Relaxed crystal structures

TmIr2P2 (P4/nmm), relaxed in r2SCAN:
{"group": "P4/nmm", "origin": 2, "cell": {"a": 4.083, "c": 9.468}, "sites": [["Tm", "2c", 0.25, 0.25, 0.2569], ["Ir", "2a", 0.75, 0.25, 0], ["Ir", "2c", 0.25, 0.25, 0.6156], ["P", "2b", 0.75, 0.25, 0.5], ["P", "2c", 0.25, 0.25, 0.859]]}

LaIr2P2 (P4/nmm), relaxed in r2SCAN:
{"group": "P4/nmm", "origin": 2, "cell": {"a": 4.194, "c": 9.657}, "sites": [["La", "2c", 0.25, 0.25, 0.2572], ["Ir", "2a", 0.75, 0.25, 0], ["Ir", "2c", 0.25, 0.25, 0.611], ["P", "2b", 0.75, 0.25, 0.5], ["P", "2c", 0.25, 0.25, 0.8611]]}

LaOsIrP2 (P4/nmm), relaxed in r2SCAN:
{"group": "P4/nmm", "origin": 2, "cell": {"a": 4.229, "c": 9.513}, "sites": [["La", "2c", 0.25, 0.25, 0.2617], ["Os", "2a", 0.75, 0.25, 0], ["Ir", "2c", 0.25, 0.25, 0.6119], ["P", "2b", 0.75, 0.25, 0.5], ["P", "2c", 0.25, 0.25, 0.8768]]}

SmOsIrP2 (P4/nmm), relaxed in r2SCAN:
{"group": "P4/nmm", "origin": 2, "cell": {"a": 4.185, "c": 9.335}, "sites": [["Sm", "2c", 0.25, 0.25, 0.2623], ["Os", "2a", 0.75, 0.25, 0], ["Ir", "2c", 0.25, 0.25, 0.6148], ["P", "2b", 0.75, 0.25, 0.5], ["P", "2c", 0.25, 0.25, 0.8741]]}

HoOsIrP2 (P4/nmm), relaxed in r2SCAN:
{"group": "P4/nmm", "origin": 2, "cell": {"a": 4.155, "c": 9.221}, "sites": [["Ho", "2c", 0.25, 0.25, 0.2629], ["Os", "2a", 0.75, 0.25, 0], ["Ir", "2c", 0.25, 0.25, 0.6163], ["P", "2b", 0.75, 0.25, 0.5], ["P", "2c", 0.25, 0.25, 0.8727]]}

SmOsIrP2 (P4/nmm), relaxed in r2SCAN:
{"group": "P4/nmm", "origin": 2, "cell": {"a": 4.141, "c": 9.538}, "sites": [["Sm", "2c", 0.25, 0.25, 0.2613], ["Ir", "2a", 0.75, 0.25, 0], ["Os", "2c", 0.25, 0.25, 0.6176], ["P", "2b", 0.75, 0.25, 0.5], ["P", "2c", 0.25, 0.25, 0.8596]]}

LaIr2Ga2 (P4/nmm), relaxed in LDA:
{"group": "P4/nmm", "origin": 2, "cell": {"a": 4.237, "c": 10.094}, "sites": [["La", "2c", 0.25, 0.25, 0.2398], ["Ir", "2a", 0.75, 0.25, 0], ["Ir", "2c", 0.25, 0.25, 0.6304], ["Ga", "2b", 0.75, 0.25, 0.5], ["Ga", "2c", 0.25, 0.25, 0.8747]]}

ThOsIrP2 (P4/nmm), relaxed in r2SCAN:
{"group": "P4/nmm", "origin": 2, "cell": {"a": 4.218, "c": 9.41}, "sites": [["Th", "2c", 0.25, 0.25, 0.2539], ["Os", "2a", 0.75, 0.25, 0], ["Ir", "2c", 0.25, 0.25, 0.6113], ["P", "2b", 0.75, 0.25, 0.5], ["P", "2c", 0.25, 0.25, 0.8718]]}

ThOsIrSiP (P4/nmm), relaxed in r2SCAN:
{"group": "P4/nmm", "origin": 2, "cell": {"a": 4.165, "c": 9.757}, "sites": [["Th", "2c", 0.25, 0.25, 0.2546], ["Os", "2a", 0.75, 0.25, 0], ["Ir", "2c", 0.25, 0.25, 0.6302], ["Si", "2b", 0.75, 0.25, 0.5], ["P", "2c", 0.25, 0.25, 0.8761]]}

SmTcIrP2 (P4/nmm), relaxed in LDA:
{"group": "P4/nmm", "origin": 2, "cell": {"a": 4.146, "c": 9.271}, "sites": [["Sm", "2c", 0.25, 0.25, 0.2624], ["Tc", "2a", 0.75, 0.25, 0], ["Ir", "2c", 0.25, 0.25, 0.6147], ["P", "2b", 0.75, 0.25, 0.5], ["P", "2c", 0.25, 0.25, 0.8749]]}

ThOsIrAsP (P4/nmm), relaxed in LDA:
{"group": "P4/nmm", "origin": 2, "cell": {"a": 4.233, "c": 9.469}, "sites": [["Th", "2c", 0.25, 0.25, 0.2561], ["Os", "2a", 0.75, 0.25, 0], ["Ir", "2c", 0.25, 0.25, 0.6043], ["P", "2b", 0.75, 0.25, 0.5], ["As", "2c", 0.25, 0.25, 0.8656]]}

ThOsIrSiP (P4/nmm), relaxed in r2SCAN:
{"group": "P4/nmm", "origin": 2, "cell": {"a": 4.23, "c": 9.593}, "sites": [["Th", "2c", 0.25, 0.25, 0.2622], ["Ir", "2a", 0.75, 0.25, 0], ["Os", "2c", 0.25, 0.25, 0.6136], ["P", "2b", 0.75, 0.25, 0.5], ["Si", "2c", 0.25, 0.25, 0.866]]}
